Relaxed surfaces of OC2Hf3 (C2/m)

Miller indices refer to the conventional cell with roughly a = 5.6 Å, b = 9.8 Å, c = 5.6 Å, beta = 109.5°. A slab's termination, or an adsorbate's site, needn't be the most stable one. Unless it was free, the lattice is the bulk crystal's, which may come from another functional.

A (10-1) slab (20 C, 30 Hf and 10 O atoms), relaxed in r2SCAN+rVV10:
60
Lattice="6.5105 0 0 0 9.7607 0 0 0 24.3521" pbc="T T F"
C 3.278 1.612 7.519
C 6.475 4.88 7.507
C 3.278 8.149 7.519
O 6.498 1.583 7.586
C 3.277 4.88 7.563
O 6.498 8.178 7.586
Hf 1.724 0 7.68
Hf 4.815 0 7.697
Hf 1.656 3.291 7.678
Hf 4.832 3.316 7.659
Hf 4.832 6.445 7.659
Hf 1.656 6.47 7.678
O 4.893 3.272 9.781
O 4.893 6.488 9.781
C 1.64 0 9.877
C 4.888 0 9.853
Hf 0.068 1.571 9.935
Hf 3.203 1.578 9.851
C 1.631 3.248 9.859
Hf 0.096 4.88 9.876
Hf 3.173 4.88 9.917
C 1.631 6.513 9.859
Hf 0.068 8.189 9.935
Hf 3.203 8.182 9.851
Hf 1.598 3.305 12.083
Hf 1.598 6.455 12.083
Hf 1.565 0 12.179
Hf 4.968 0 12.173
C 0.011 1.634 12.176
O 3.267 1.626 12.176
C 0.011 4.88 12.176
C 3.267 4.88 12.176
C 0.011 8.126 12.176
O 3.267 8.135 12.176
Hf 4.936 3.305 12.269
Hf 4.936 6.455 12.269
Hf 6.465 1.571 14.417
Hf 3.36 4.88 14.435
Hf 6.465 8.189 14.417
C 1.646 0 14.499
C 4.893 0 14.475
Hf 3.33 1.578 14.501
C 4.903 3.248 14.493
Hf 6.437 4.88 14.477
C 4.903 6.513 14.493
Hf 3.33 8.182 14.501
O 1.641 3.272 14.571
O 1.641 6.488 14.571
Hf 1.719 0 16.655
Hf 4.809 0 16.673
Hf 1.701 3.316 16.693
Hf 4.878 3.291 16.674
Hf 1.701 6.445 16.693
Hf 4.878 6.47 16.674
O 0.035 1.583 16.766
C 3.256 1.612 16.833
C 0.058 4.88 16.845
C 3.257 4.88 16.789
C 3.256 8.149 16.833
O 0.035 8.178 16.766

A (131) slab (20 C, 30 Hf and 10 O atoms), relaxed in r2SCAN+rVV10:
60
Lattice="7.2814 0 0 -2.9284 8.7334 0 0 0 24.345" pbc="T T F"
C 3.238 1.115 7.537
C 4.705 4.043 7.53
C -1.142 6.925 7.549
C 3.282 8.371 7.516
O 0.374 2.621 7.578
O 1.814 5.421 7.587
Hf 1.105 0.296 7.669
Hf 5.418 1.804 7.668
Hf 2.614 3.245 7.691
Hf -0.484 4.789 7.69
Hf 4.022 6.241 7.676
Hf 1.058 7.711 7.678
O 1.072 0.363 9.799
O 3.977 6.223 9.798
Hf 3.331 1.132 9.854
C 5.455 1.837 9.874
Hf 0.316 2.633 9.929
C 2.533 3.287 9.85
Hf 4.74 3.934 9.858
C -0.404 4.75 9.86
Hf 1.738 5.453 9.917
Hf -1.02 6.899 9.915
C 1.069 7.658 9.865
Hf 3.149 8.441 9.88
Hf -0.353 4.784 12.094
Hf 1.086 7.593 12.09
O 3.262 1.116 12.169
Hf 5.537 1.792 12.174
C 0.346 2.566 12.172
Hf 2.437 3.34 12.171
O 4.712 4.017 12.176
C 1.801 5.483 12.186
C -1.118 6.933 12.172
C 3.245 8.383 12.159
Hf 1.045 0.348 12.251
Hf 3.959 6.272 12.255
Hf 0.377 2.499 14.415
Hf -1.216 6.967 14.43
Hf 3.307 8.413 14.428
C 1.097 0.383 14.485
Hf 3.234 1.198 14.487
C 5.441 1.845 14.495
C 2.518 3.295 14.471
Hf 4.643 4.001 14.491
O -0.38 4.769 14.546
Hf 1.897 5.424 14.465
C 3.977 6.208 14.48
O 1.069 7.643 14.547
Hf 1.177 0.343 16.655
Hf 5.36 1.887 16.654
Hf 2.556 3.328 16.677
Hf -0.413 4.836 16.676
Hf 3.987 6.155 16.667
Hf 1.023 7.625 16.669
C 3.269 1.089 16.815
O 0.319 2.511 16.767
C 4.735 4.017 16.808
C 1.763 5.495 16.829
C -1.094 6.941 16.796
O 3.232 8.445 16.758
